Relaxed surfaces of Mn3N4 (Pnma)

Miller indices refer to the conventional cell with roughly a = 9.8 Å, b = 5.7 Å, c = 4.7 Å. A slab's termination, or an adsorbate's site, needn't be the most stable one. Unless it was free, the lattice is the bulk crystal's, which may come from another functional.

A (121) slab with C added as an adsorbate (1 C, 48 Mn and 64 N atoms, net moment 3.9 μB), relaxed in RPBE with the first 56 atoms held:
113
Lattice="4.0353 10.3178 0 -11.0859 0 0 0 0 24.2244" pbc="T T F"
N -6.641 3.759 5.953
N -3.465 0.275 6.385
N -6.332 0.933 6.513
N -0.435 1.307 6.471
Mn 0.64 6.145 6.867
N 1.321 7.767 6.939
N -4.059 8.178 6.877
Mn -6.867 2.525 7.048
Mn -2.851 9.569 7.022
Mn -5.361 4.568 7.069
N -1.446 8.573 7.147
Mn -2.026 0.9 7.184
N -7.087 8.643 7.189
Mn -4.56 1.535 7.343
Mn -8.113 6.972 7.413
Mn -2.535 7.032 7.433
N -3.518 5.178 7.496
N 2.01 5.29 7.527
Mn -10.323 1.828 7.575
N -6.306 6.115 7.628
Mn -5.643 7.785 7.591
N -0.953 5.911 7.7
Mn 0.337 9.19 7.805
N -2.809 2.329 7.95
N -8.467 2.426 7.965
Mn -1.831 4.121 7.996
N -5.566 3.054 8.223
N -0.02 3.316 8.381
N 2.028 10.063 8.601
N -4.573 0.409 8.809
N -3.482 10.008 8.755
N -10.359 0.592 8.989
Mn -9.311 4.018 9
Mn -7.31 9.159 9.097
N -8.139 7.367 9.236
Mn -3.416 5.573 9.288
N -2.74 7.254 9.282
N -5.551 8.125 9.382
N 0.032 8.089 9.538
Mn -8.588 1.224 9.555
Mn -6.142 0.3 9.724
Mn -2.959 1.133 9.655
Mn -1.011 6.349 9.701
Mn -6.521 6.368 9.65
Mn 0.156 2.148 9.795
N -7.506 4.581 9.855
N -2.024 4.618 9.907
N -4.951 5.286 10.119
N 0.75 5.441 10.108
Mn 1.387 7.107 10.133
Mn -5.8 3.479 10.233
Mn -3.789 8.685 10.27
N -6.823 1.777 10.462
N -1.412 1.83 10.563
N -3.992 2.614 10.649
N -9.466 2.706 10.59
N 3.408 9.37 11.114
N -2.038 9.463 11.07
N -4.617 10.264 11.16
N -3.251 0.001 11.267
Mn -2.242 3.402 11.464
Mn -0.231 8.602 11.486
Mn -7.422 4.979 11.599
N -6.801 6.645 11.638
N -1.062 6.79 11.61
N -4.016 7.465 11.818
N 1.487 7.513 11.874
Mn -6.195 9.948 11.892
Mn -3.908 1.48 12.019
Mn -7.105 0.612 12.051
Mn -1.486 0.582 12.147
Mn -5.02 5.732 12.053
Mn 0.508 5.721 12.1
N -6.069 3.98 12.198
N -0.47 3.961 12.316
Mn -2.609 6.517 12.425
N -8.952 4.714 12.539
N -3.29 4.833 12.457
Mn -9.818 2.923 12.615
Mn -7.817 8.171 12.638
N 0.293 1.187 12.711
N -5.479 1.324 12.902
N -2.517 2.081 12.969
N -8.062 2.004 13.107
N -6.019 8.78 13.297
N -0.463 9 13.49
Mn -4.211 7.971 13.698
N -3.248 9.72 13.726
N 2.426 9.705 13.75
Mn -6.437 2.796 13.874
N -5.033 6.191 14.004
Mn -0.405 4.291 14.106
N 0.316 5.935 14.127
Mn -6.809 10.259 14.106
N -2.49 6.934 14.217
Mn -3.431 5.142 14.326
Mn -5.528 0.185 14.362
Mn -9.024 4.916 14.397
N -8.021 7.073 14.405
Mn -8.069 0.811 14.52
N 1.064 3.39 14.543
N -7.394 4.155 14.733
Mn -0.631 7.497 14.654
Mn 0.81 9.581 14.665
Mn -3.243 2.566 14.755
N -1.934 3.989 14.853
N -4.66 3.745 15.026
N -9.67 0.425 15.24
N -3.846 0.821 15.18
Mn -5.918 5.104 15.202
C -7.32 6.585 15.231
N -6.63 1.423 15.325
N 0.598 8.343 15.771

A (121) slab with C added as an adsorbate (1 C, 48 Mn and 64 N atoms, net moment 1.7 μB), relaxed in RPBE with the first 56 atoms held:
113
Lattice="4.0353 10.3178 0 -11.0859 0 0 0 0 24.2244" pbc="T T F"
N -6.641 3.759 5.953
N -3.465 0.275 6.385
N -6.332 0.933 6.513
N -0.435 1.307 6.471
Mn 0.64 6.145 6.867
N 1.321 7.767 6.939
N -4.059 8.178 6.877
Mn -6.867 2.525 7.048
Mn -2.851 9.569 7.022
Mn -5.361 4.568 7.069
N -1.446 8.573 7.147
Mn -2.026 0.9 7.184
N -7.087 8.643 7.189
Mn -4.56 1.535 7.343
Mn -8.113 6.972 7.413
Mn -2.535 7.032 7.433
N -3.518 5.178 7.496
N 2.01 5.29 7.527
Mn -10.323 1.828 7.575
N -6.306 6.115 7.628
Mn -5.643 7.785 7.591
N -0.953 5.911 7.7
Mn 0.337 9.19 7.805
N -2.809 2.329 7.95
N -8.467 2.426 7.965
Mn -1.831 4.121 7.996
N -5.566 3.054 8.223
N -0.02 3.316 8.381
N 2.028 10.063 8.601
N -4.573 0.409 8.809
N -3.482 10.008 8.755
N -10.359 0.592 8.989
Mn -9.311 4.018 9
Mn -7.31 9.159 9.097
N -8.139 7.367 9.236
Mn -3.416 5.573 9.288
N -2.74 7.254 9.282
N -5.551 8.125 9.382
N 0.032 8.089 9.538
Mn -8.588 1.224 9.555
Mn -6.142 0.3 9.724
Mn -2.959 1.133 9.655
Mn -1.011 6.349 9.701
Mn -6.521 6.368 9.65
Mn 0.156 2.148 9.795
N -7.506 4.581 9.855
N -2.024 4.618 9.907
N -4.951 5.286 10.119
N 0.75 5.441 10.108
Mn 1.387 7.107 10.133
Mn -5.8 3.479 10.233
Mn -3.789 8.685 10.27
N -6.823 1.777 10.462
N -1.412 1.83 10.563
N -3.992 2.614 10.649
N -9.466 2.706 10.59
N 3.433 9.379 11.126
N -2.039 9.477 11.079
N -4.615 10.265 11.166
N 0.79 10.306 11.259
Mn -2.24 3.393 11.446
Mn -0.239 8.607 11.494
Mn -7.422 4.974 11.594
N -6.781 6.634 11.622
N -1.104 6.796 11.606
N -4.006 7.474 11.856
N 1.472 7.505 11.87
Mn -6.193 9.956 11.909
Mn -3.923 1.465 11.999
Mn -5.002 5.719 12.009
Mn -7.099 0.653 12.074
Mn 0.481 5.723 12.068
Mn -1.48 0.542 12.163
N -6.066 4.001 12.19
N -0.48 3.958 12.325
N -8.98 4.727 12.495
N -3.285 4.796 12.45
Mn -2.633 6.484 12.452
Mn -9.814 2.927 12.612
N 0.285 1.186 12.727
Mn -7.813 8.065 12.72
N -5.485 1.385 12.913
N -2.545 2.066 12.97
N -8.059 2.04 13.119
N -5.982 8.803 13.313
N -0.471 9.041 13.504
Mn -4.115 8.103 13.744
N 2.444 9.651 13.751
N -3.187 9.815 13.769
Mn -6.387 2.915 13.935
N -5.274 6.083 14.043
Mn -0.393 4.303 14.115
N 0.266 5.97 14.091
Mn -6.787 10.264 14.136
N -2.529 6.887 14.218
Mn -3.413 4.948 14.299
Mn -9.054 5.085 14.316
N -8.105 6.815 14.25
Mn -5.477 0.266 14.388
N 1.038 3.433 14.527
Mn -8.034 0.902 14.55
N -4.6 3.525 14.582
Mn -3.205 2.513 14.688
Mn -0.676 7.52 14.663
Mn 0.843 9.556 14.671
N -1.977 3.904 14.835
N -7.422 4.285 14.848
Mn -6.885 5.938 15.041
C -5.1 6.849 15.06
N -9.636 0.503 15.236
N -3.729 0.843 15.213
N -6.591 1.519 15.35
N 0.615 8.333 15.774

A (121) slab with O added as an adsorbate (48 Mn, 64 N and 1 O atoms, net moment 4 μB), relaxed in RPBE with the first 56 atoms held:
113
Lattice="4.0353 10.3178 0 -11.0859 0 0 0 0 24.2244" pbc="T T F"
N -6.641 3.759 5.953
N -3.465 0.275 6.385
N -6.332 0.933 6.513
N -0.435 1.307 6.471
Mn 0.64 6.145 6.867
N 1.321 7.767 6.939
N -4.059 8.178 6.877
Mn -6.867 2.525 7.048
Mn -2.851 9.569 7.022
Mn -5.361 4.568 7.069
N -1.446 8.573 7.147
Mn -2.026 0.9 7.184
N -7.087 8.643 7.189
Mn -4.56 1.535 7.343
Mn -8.113 6.972 7.413
Mn -2.535 7.032 7.433
N -3.518 5.178 7.496
N 2.01 5.29 7.527
Mn -10.323 1.828 7.575
N -6.306 6.115 7.628
Mn -5.643 7.785 7.591
N -0.953 5.911 7.7
Mn 0.337 9.19 7.805
N -2.809 2.329 7.95
N -8.467 2.426 7.965
Mn -1.831 4.121 7.996
N -5.566 3.054 8.223
N -0.02 3.316 8.381
N 2.028 10.063 8.601
N -4.573 0.409 8.809
N -3.482 10.008 8.755
N -10.359 0.592 8.989
Mn -9.311 4.018 9
Mn -7.31 9.159 9.097
N -8.139 7.367 9.236
Mn -3.416 5.573 9.288
N -2.74 7.254 9.282
N -5.551 8.125 9.382
N 0.032 8.089 9.538
Mn -8.588 1.224 9.555
Mn -6.142 0.3 9.724
Mn -2.959 1.133 9.655
Mn -1.011 6.349 9.701
Mn -6.521 6.368 9.65
Mn 0.156 2.148 9.795
N -7.506 4.581 9.855
N -2.024 4.618 9.907
N -4.951 5.286 10.119
N 0.75 5.441 10.108
Mn 1.387 7.107 10.133
Mn -5.8 3.479 10.233
Mn -3.789 8.685 10.27
N -6.823 1.777 10.462
N -1.412 1.83 10.563
N -3.992 2.614 10.649
N -9.466 2.706 10.59
N 3.438 9.385 11.129
N -2.041 9.469 11.074
N -4.619 10.257 11.163
N 0.791 10.311 11.266
Mn -2.242 3.402 11.456
Mn -0.233 8.602 11.491
Mn -7.414 4.979 11.587
N -6.782 6.649 11.609
N -1.084 6.796 11.607
N -4.015 7.47 11.83
N 1.476 7.507 11.869
Mn -6.187 9.941 11.93
Mn -3.919 1.472 12.003
Mn -5.047 5.728 12.034
Mn -7.106 0.632 12.072
Mn 0.491 5.721 12.082
Mn -1.476 0.546 12.169
N -6.061 3.988 12.181
N -0.472 3.965 12.344
N -3.293 4.829 12.447
Mn -2.627 6.509 12.438
N -8.967 4.724 12.478
Mn -9.802 2.93 12.633
N 0.295 1.178 12.738
Mn -7.8 8.08 12.725
N -5.487 1.346 12.911
N -2.541 2.083 12.971
N -8.059 2.021 13.127
N -6.015 8.768 13.34
N -0.47 9.021 13.506
Mn -4.223 7.948 13.738
N 2.434 9.663 13.748
N -3.225 9.755 13.774
Mn -6.348 2.895 13.926
N -5.154 6.129 13.984
Mn -0.37 4.314 14.132
N 0.29 5.978 14.096
N -8.004 6.801 14.143
N -2.544 6.893 14.236
Mn -6.795 10.259 14.152
Mn -3.498 5.06 14.293
Mn -8.902 5.15 14.299
Mn -5.5 0.229 14.382
Mn -8.029 0.868 14.54
N 1.064 3.461 14.529
N -4.579 3.507 14.568
Mn -3.171 2.526 14.704
Mn -0.679 7.507 14.669
Mn 0.835 9.557 14.668
N -1.964 3.919 14.835
N -7.31 4.315 14.751
Mn -6.678 5.973 14.985
N -9.62 0.485 15.237
N -3.729 0.838 15.195
N -6.591 1.485 15.341
N 0.609 8.329 15.764
O -6.379 6.425 16.48

A (121) slab with H added as an adsorbate (1 H, 48 Mn and 64 N atoms, net moment 0.8 μB), relaxed in r2SCAN with the first 56 atoms held:
113
Lattice="4.0934 10.1358 0 -11.1118 0 0 0 0 24.1635" pbc="T T F"
N -6.568 3.742 6.004
N 0.043 1.391 6.234
N -3.288 0.228 6.465
N -6.028 0.99 6.585
N -3.917 8.016 6.829
Mn 0.79 6.004 6.886
N 1.47 7.647 6.992
Mn -2.769 9.502 6.976
Mn -1.701 0.755 7.122
Mn -6.741 2.546 7.094
Mn -5.192 4.571 7.054
N -1.357 8.463 7.156
N -6.991 8.637 7.209
Mn -4.336 1.537 7.322
Mn -7.976 6.928 7.403
Mn -2.393 6.92 7.39
Mn -10.18 1.865 7.455
N -3.347 5.048 7.486
N -8.849 5.251 7.539
N -6.157 6.122 7.643
Mn -5.501 7.772 7.551
N -0.855 5.823 7.718
Mn 0.474 9.022 7.845
N -2.527 2.208 7.932
N -8.398 2.384 7.903
Mn -1.619 4.017 7.903
N -5.391 3.048 8.208
N 0.21 3.345 8.235
N -3.383 9.83 8.712
N 2.159 9.864 8.654
N -4.384 0.443 8.783
N -10.338 0.722 8.911
Mn -9.142 4.06 8.995
Mn -7.192 9.082 9.128
N -2.665 7.053 9.243
N -7.948 7.317 9.214
Mn -3.327 5.364 9.276
N -5.455 8.022 9.365
Mn -8.483 1.216 9.548
Mn -6.022 0.282 9.591
Mn -6.404 6.293 9.642
N 0.093 7.966 9.552
Mn -2.852 1.138 9.66
Mn 0.105 2.233 9.718
Mn -0.889 6.244 9.658
N -7.383 4.519 9.852
N -1.878 4.53 9.902
Mn 1.553 7.064 10.046
N -4.889 5.219 10.132
N 0.871 5.404 10.064
Mn -5.675 3.418 10.195
Mn -3.696 8.513 10.19
N -6.748 1.74 10.366
N -9.452 2.661 10.505
N -1.359 1.805 10.671
N -3.885 2.591 10.662
N -1.967 9.316 11
N -4.508 10.106 10.986
N 3.633 9.238 11.174
N -3.19 0.022 11.286
Mn -2.156 3.394 11.475
N -0.965 6.684 11.535
Mn -0.186 8.491 11.466
Mn -7.4 4.836 11.619
N -6.725 6.499 11.604
N -3.989 7.397 11.774
N 1.526 7.383 11.816
Mn -7.121 0.643 12.033
Mn 0.547 5.607 12.025
Mn -4.954 5.669 12.006
Mn -5.916 9.621 11.998
Mn -1.455 0.543 12.107
Mn -3.941 1.473 12.053
N -5.924 3.946 12.109
N -0.394 3.865 12.313
N -9.021 4.591 12.445
N -3.172 4.866 12.415
Mn -2.528 6.564 12.392
Mn -9.753 2.823 12.498
Mn -7.835 7.844 12.673
N 0.411 1.019 12.763
N -5.571 1.323 12.909
N -7.985 2.093 12.926
N -2.493 2.059 12.944
N -6.094 8.522 13.508
N -0.498 8.877 13.472
N 2.523 9.51 13.737
N -3.404 9.757 13.731
Mn -6.309 2.915 13.797
Mn -4.233 7.91 13.781
N -4.971 6.079 13.949
Mn -0.317 4.051 14.135
N 0.306 5.717 14.056
N -8.157 6.633 14.099
N -2.498 6.867 14.186
Mn -6.819 10.026 14.24
Mn -8.975 4.945 14.263
Mn -3.441 4.984 14.273
Mn -5.636 0.224 14.354
N 1.228 3.184 14.446
Mn -8.462 1.158 14.513
N -4.489 3.448 14.507
Mn -0.643 7.307 14.587
Mn 0.877 9.358 14.577
Mn -3.089 2.383 14.684
N -7.276 4.282 14.688
Mn -6.641 5.956 14.742
N -1.921 3.853 14.827
N -3.953 0.767 15.114
N -6.663 1.607 15.242
N -10.114 0.38 15.51
N 0.734 8.143 15.646
H -6.411 1.965 16.159

A (121) slab with N added as an adsorbate (48 Mn and 65 N atoms, net moment 1.4 μB), relaxed in r2SCAN with the first 56 atoms held:
113
Lattice="4.0934 10.1358 0 -11.1118 0 0 0 0 24.1635" pbc="T T F"
N -6.568 3.742 6.004
N 0.043 1.391 6.234
N -3.288 0.228 6.465
N -6.028 0.99 6.585
N -3.917 8.016 6.829
Mn 0.79 6.004 6.886
N 1.47 7.647 6.992
Mn -2.769 9.502 6.976
Mn -1.701 0.755 7.122
Mn -6.741 2.546 7.094
Mn -5.192 4.571 7.054
N -1.357 8.463 7.156
N -6.991 8.637 7.209
Mn -4.336 1.537 7.322
Mn -7.976 6.928 7.403
Mn -2.393 6.92 7.39
Mn -10.18 1.865 7.455
N -3.347 5.048 7.486
N -8.849 5.251 7.539
N -6.157 6.122 7.643
Mn -5.501 7.772 7.551
N -0.855 5.823 7.718
Mn 0.474 9.022 7.845
N -2.527 2.208 7.932
N -8.398 2.384 7.903
Mn -1.619 4.017 7.903
N -5.391 3.048 8.208
N 0.21 3.345 8.235
N -3.383 9.83 8.712
N 2.159 9.864 8.654
N -4.384 0.443 8.783
N -10.338 0.722 8.911
Mn -9.142 4.06 8.995
Mn -7.192 9.082 9.128
N -2.665 7.053 9.243
N -7.948 7.317 9.214
Mn -3.327 5.364 9.276
N -5.455 8.022 9.365
Mn -8.483 1.216 9.548
Mn -6.022 0.282 9.591
Mn -6.404 6.293 9.642
N 0.093 7.966 9.552
Mn -2.852 1.138 9.66
Mn 0.105 2.233 9.718
Mn -0.889 6.244 9.658
N -7.383 4.519 9.852
N -1.878 4.53 9.902
Mn 1.553 7.064 10.046
N -4.889 5.219 10.132
N 0.871 5.404 10.064
Mn -5.675 3.418 10.195
Mn -3.696 8.513 10.19
N -6.748 1.74 10.366
N -9.452 2.661 10.505
N -1.359 1.805 10.671
N -3.885 2.591 10.662
N -1.961 9.316 11.003
N -4.479 10.101 11
N 3.586 9.256 11.14
N -3.194 0.034 11.3
Mn -2.154 3.395 11.47
N -0.946 6.685 11.539
Mn -0.168 8.483 11.469
Mn -7.416 4.854 11.608
N -6.723 6.508 11.591
N -3.973 7.367 11.758
N 1.547 7.393 11.813
Mn -5.978 9.722 11.905
Mn -7.086 0.624 12.002
Mn 0.581 5.617 12.03
Mn -4.981 5.662 12.015
Mn -1.457 0.563 12.116
Mn -3.906 1.495 12.075
N -5.975 3.943 12.134
N -0.383 3.9 12.285
N -8.965 4.593 12.425
N -3.202 4.846 12.421
Mn -2.524 6.529 12.37
Mn -9.747 2.848 12.542
Mn -7.786 7.866 12.645
N 0.389 1.082 12.741
N -5.547 1.315 12.88
N -8.003 2.026 13.042
N -2.451 2.084 12.954
N -6.033 8.598 13.366
N -0.44 8.853 13.452
N -3.279 9.67 13.726
Mn -6.265 2.82 13.818
Mn -4.225 7.885 13.751
N 2.573 9.524 13.756
N 0.313 5.792 14.029
N -5.022 6.094 13.968
Mn -0.367 4.152 14.089
N -8.015 6.67 14.083
N -2.499 6.847 14.163
Mn -6.758 10.062 14.184
Mn -5.568 0.208 14.338
Mn -3.473 4.999 14.27
N 1.104 3.295 14.445
Mn -8.994 5.019 14.387
N -4.488 3.43 14.506
Mn -8.187 0.968 14.554
Mn -0.656 7.336 14.617
Mn 0.918 9.349 14.564
Mn -3.063 2.409 14.69
N -1.934 3.907 14.84
N -7.277 4.21 14.777
Mn -6.628 6.023 14.928
N -3.882 0.773 15.072
N -6.607 1.522 15.211
N -9.936 0.376 15.401
N 0.744 8.156 15.653
N -7.695 4.686 15.889

A (121) slab (48 Mn and 64 N atoms, net moment 0.2 μB), relaxed in r2SCAN with the first 56 atoms held:
112
Lattice="4.0934 10.1358 0 -11.1118 0 0 0 0 24.1635" pbc="T T F"
N -6.568 3.742 6.004
N 0.043 1.391 6.234
N -3.288 0.228 6.465
N -6.028 0.99 6.585
N -3.917 8.016 6.829
Mn 0.79 6.004 6.886
N 1.47 7.647 6.992
Mn -2.769 9.502 6.976
Mn -1.701 0.755 7.122
Mn -6.741 2.546 7.094
Mn -5.192 4.571 7.054
N -1.357 8.463 7.156
N -6.991 8.637 7.209
Mn -4.336 1.537 7.322
Mn -7.976 6.928 7.403
Mn -2.393 6.92 7.39
Mn -10.18 1.865 7.455
N -3.347 5.048 7.486
N -8.849 5.251 7.539
N -6.157 6.122 7.643
Mn -5.501 7.772 7.551
N -0.855 5.823 7.718
Mn 0.474 9.022 7.845
N -2.527 2.208 7.932
N -8.398 2.384 7.903
Mn -1.619 4.017 7.903
N -5.391 3.048 8.208
N 0.21 3.345 8.235
N -3.383 9.83 8.712
N 2.159 9.864 8.654
N -4.384 0.443 8.783
N -10.338 0.722 8.911
Mn -9.142 4.06 8.995
Mn -7.192 9.082 9.128
N -2.665 7.053 9.243
N -7.948 7.317 9.214
Mn -3.327 5.364 9.276
N -5.455 8.022 9.365
Mn -8.483 1.216 9.548
Mn -6.022 0.282 9.591
Mn -6.404 6.293 9.642
N 0.093 7.966 9.552
Mn -2.852 1.138 9.66
Mn 0.105 2.233 9.718
Mn -0.889 6.244 9.658
N -7.383 4.519 9.852
N -1.878 4.53 9.902
Mn 1.553 7.064 10.046
N -4.889 5.219 10.132
N 0.871 5.404 10.064
Mn -5.675 3.418 10.195
Mn -3.696 8.513 10.19
N -6.748 1.74 10.366
N -9.452 2.661 10.505
N -1.359 1.805 10.671
N -3.885 2.591 10.662
N -1.965 9.316 11.002
N -4.491 10.102 10.993
N 3.602 9.247 11.158
N -3.195 0.031 11.297
Mn -2.155 3.395 11.473
N -0.962 6.689 11.532
Mn -0.176 8.489 11.469
Mn -7.403 4.844 11.617
N -6.722 6.504 11.6
N -3.973 7.378 11.761
N 1.533 7.389 11.812
Mn -5.956 9.677 11.945
Mn -7.092 0.634 12.004
Mn 0.554 5.615 12.022
Mn -4.961 5.663 12.006
Mn -1.46 0.555 12.115
Mn -3.922 1.489 12.072
N -5.943 3.942 12.112
N -0.395 3.886 12.299
N -9.014 4.592 12.449
N -3.185 4.854 12.42
Mn -2.523 6.543 12.386
Mn -9.77 2.826 12.535
Mn -7.821 7.849 12.669
N 0.394 1.052 12.753
N -5.56 1.329 12.88
N -8.009 2.045 13.009
N -2.468 2.077 12.951
N -6.061 8.564 13.427
N -0.459 8.86 13.456
N -3.323 9.7 13.732
Mn -6.324 2.887 13.818
Mn -4.231 7.891 13.76
N 2.548 9.523 13.76
N -4.994 6.085 13.945
N 0.306 5.787 14.021
Mn -0.349 4.137 14.113
N -8.114 6.657 14.122
N -2.502 6.86 14.176
Mn -6.783 10.044 14.208
Mn -5.608 0.235 14.341
Mn -8.986 4.981 14.261
Mn -3.457 4.988 14.273
Mn -8.242 1.018 14.542
N 1.139 3.271 14.454
N -4.494 3.446 14.508
Mn -0.658 7.337 14.61
Mn 0.891 9.362 14.569
Mn -3.082 2.406 14.687
N -7.321 4.261 14.672
N -1.933 3.891 14.833
Mn -6.64 5.904 14.777
N -3.916 0.783 15.079
N -6.656 1.545 15.198
N -9.988 0.382 15.429
N 0.719 8.167 15.659

A (121) slab with C added as an adsorbate (1 C, 48 Mn and 64 N atoms, net moment 0.5 μB), relaxed in r2SCAN with the first 56 atoms held:
113
Lattice="4.0934 10.1358 0 -11.1118 0 0 0 0 24.1635" pbc="T T F"
N -6.568 3.742 6.004
N 0.043 1.391 6.234
N -3.288 0.228 6.465
N -6.028 0.99 6.585
N -3.917 8.016 6.829
Mn 0.79 6.004 6.886
N 1.47 7.647 6.992
Mn -2.769 9.502 6.976
Mn -1.701 0.755 7.122
Mn -6.741 2.546 7.094
Mn -5.192 4.571 7.054
N -1.357 8.463 7.156
N -6.991 8.637 7.209
Mn -4.336 1.537 7.322
Mn -7.976 6.928 7.403
Mn -2.393 6.92 7.39
Mn -10.18 1.865 7.455
N -3.347 5.048 7.486
N -8.849 5.251 7.539
N -6.157 6.122 7.643
Mn -5.501 7.772 7.551
N -0.855 5.823 7.718
Mn 0.474 9.022 7.845
N -2.527 2.208 7.932
N -8.398 2.384 7.903
Mn -1.619 4.017 7.903
N -5.391 3.048 8.208
N 0.21 3.345 8.235
N -3.383 9.83 8.712
N 2.159 9.864 8.654
N -4.384 0.443 8.783
N -10.338 0.722 8.911
Mn -9.142 4.06 8.995
Mn -7.192 9.082 9.128
N -2.665 7.053 9.243
N -7.948 7.317 9.214
Mn -3.327 5.364 9.276
N -5.455 8.022 9.365
Mn -8.483 1.216 9.548
Mn -6.022 0.282 9.591
Mn -6.404 6.293 9.642
N 0.093 7.966 9.552
Mn -2.852 1.138 9.66
Mn 0.105 2.233 9.718
Mn -0.889 6.244 9.658
N -7.383 4.519 9.852
N -1.878 4.53 9.902
Mn 1.553 7.064 10.046
N -4.889 5.219 10.132
N 0.871 5.404 10.064
Mn -5.675 3.418 10.195
Mn -3.696 8.513 10.19
N -6.748 1.74 10.366
N -9.452 2.661 10.505
N -1.359 1.805 10.671
N -3.885 2.591 10.662
N -1.972 9.322 11.006
N -4.529 10.112 10.99
N 3.687 9.221 11.192
N -3.179 0.017 11.279
Mn -0.197 8.495 11.445
Mn -2.158 3.393 11.468
N -0.977 6.687 11.523
Mn -7.383 4.781 11.649
N -6.751 6.471 11.626
N 1.488 7.394 11.809
N -4.051 7.454 11.797
Mn -3.962 1.461 12.05
Mn 0.519 5.608 12.021
Mn -4.94 5.683 12.007
Mn -1.431 0.526 12.086
Mn -7.147 0.67 12.077
N -5.858 3.935 12.107
Mn -5.824 9.462 12.072
N -0.395 3.842 12.305
N -9.047 4.614 12.416
N -3.139 4.901 12.392
Mn -2.545 6.626 12.371
Mn -9.74 2.846 12.451
Mn -7.92 7.849 12.665
N -10.629 0.914 12.774
N -2.501 2.049 12.928
N -7.96 2.172 12.919
N -5.585 1.339 12.951
N -0.526 8.854 13.468
N -6.157 8.379 13.691
N 2.494 9.504 13.699
Mn -6.249 3.013 13.769
Mn -4.205 7.914 13.843
N -3.459 9.823 13.771
N -4.87 6.071 13.944
N -8.348 6.69 14.045
Mn -0.303 3.989 14.133
N 0.264 5.671 14.063
Mn -8.942 4.978 14.234
N -2.463 6.874 14.179
Mn -5.626 0.114 14.311
Mn -3.381 4.982 14.255
Mn -6.868 9.97 14.258
N -9.827 3.133 14.415
Mn -8.706 1.322 14.472
N -4.455 3.465 14.464
N -7.19 4.47 14.497
Mn -6.634 6.263 14.52
Mn -0.629 7.275 14.597
Mn 0.867 9.344 14.583
Mn -3.079 2.37 14.668
N -1.892 3.825 14.834
N -3.969 0.76 15.049
N -10.284 0.458 15.537
N -6.664 1.863 15.464
N 0.739 8.151 15.665
C -6.74 1.179 16.427

A (121) slab with C added as an adsorbate (1 C, 48 Mn and 64 N atoms, net moment 0.2 μB), relaxed in r2SCAN with the first 56 atoms held:
113
Lattice="4.0934 10.1358 0 -11.1118 0 0 0 0 24.1635" pbc="T T F"
N -6.568 3.742 6.004
N 0.043 1.391 6.234
N -3.288 0.228 6.465
N -6.028 0.99 6.585
N -3.917 8.016 6.829
Mn 0.79 6.004 6.886
N 1.47 7.647 6.992
Mn -2.769 9.502 6.976
Mn -1.701 0.755 7.122
Mn -6.741 2.546 7.094
Mn -5.192 4.571 7.054
N -1.357 8.463 7.156
N -6.991 8.637 7.209
Mn -4.336 1.537 7.322
Mn -7.976 6.928 7.403
Mn -2.393 6.92 7.39
Mn -10.18 1.865 7.455
N -3.347 5.048 7.486
N -8.849 5.251 7.539
N -6.157 6.122 7.643
Mn -5.501 7.772 7.551
N -0.855 5.823 7.718
Mn 0.474 9.022 7.845
N -2.527 2.208 7.932
N -8.398 2.384 7.903
Mn -1.619 4.017 7.903
N -5.391 3.048 8.208
N 0.21 3.345 8.235
N -3.383 9.83 8.712
N 2.159 9.864 8.654
N -4.384 0.443 8.783
N -10.338 0.722 8.911
Mn -9.142 4.06 8.995
Mn -7.192 9.082 9.128
N -2.665 7.053 9.243
N -7.948 7.317 9.214
Mn -3.327 5.364 9.276
N -5.455 8.022 9.365
Mn -8.483 1.216 9.548
Mn -6.022 0.282 9.591
Mn -6.404 6.293 9.642
N 0.093 7.966 9.552
Mn -2.852 1.138 9.66
Mn 0.105 2.233 9.718
Mn -0.889 6.244 9.658
N -7.383 4.519 9.852
N -1.878 4.53 9.902
Mn 1.553 7.064 10.046
N -4.889 5.219 10.132
N 0.871 5.404 10.064
Mn -5.675 3.418 10.195
Mn -3.696 8.513 10.19
N -6.748 1.74 10.366
N -9.452 2.661 10.505
N -1.359 1.805 10.671
N -3.885 2.591 10.662
N -1.978 9.306 10.998
N -4.528 10.113 10.971
N 3.751 9.304 11.127
N -3.187 0.027 11.307
Mn -2.155 3.391 11.47
N -0.989 6.678 11.535
Mn -0.198 8.497 11.511
N -6.76 6.456 11.646
Mn -7.376 4.745 11.738
N 1.491 7.376 11.842
N -4.065 7.451 11.796
Mn -7.118 0.633 11.996
N -5.798 3.907 12.044
Mn 0.505 5.59 12.045
Mn -4.959 5.654 11.99
Mn -1.398 0.552 12.106
Mn -3.919 1.484 12.076
Mn -5.799 9.482 12.063
N -0.404 3.826 12.304
Mn -9.754 2.797 12.45
N -9.087 4.58 12.432
N -3.148 4.896 12.392
Mn -2.562 6.622 12.371
Mn -7.871 7.937 12.51
N -10.612 0.935 12.765
N -5.574 1.295 12.87
N -7.959 2.128 12.851
N -2.45 2.064 12.95
N -0.59 8.861 13.536
Mn -6.266 2.938 13.71
N -6.197 8.31 13.697
N 2.555 9.503 13.675
N -3.513 9.803 13.719
Mn -4.259 7.894 13.818
N -4.911 6.058 13.957
N 0.283 5.625 14.074
Mn -0.351 3.933 14.152
N -7.185 4.551 14.167
N -2.507 6.869 14.173
Mn -6.805 9.975 14.248
Mn -9.005 4.806 14.277
Mn -3.416 4.972 14.252
Mn -5.748 0.268 14.357
Mn -8.436 1.272 14.444
N -9.739 3.132 14.421
N -4.5 3.46 14.428
Mn -6.629 6.332 14.483
Mn -0.698 7.244 14.581
Mn 0.852 9.462 14.573
Mn -3.115 2.4 14.677
N -1.954 3.886 14.872
N -4.049 0.865 15.077
N -6.794 1.684 15.103
N -8.353 6.484 15.448
N -10.197 0.461 15.508
C 1.8 7.195 15.674
N 0.781 7.86 15.837
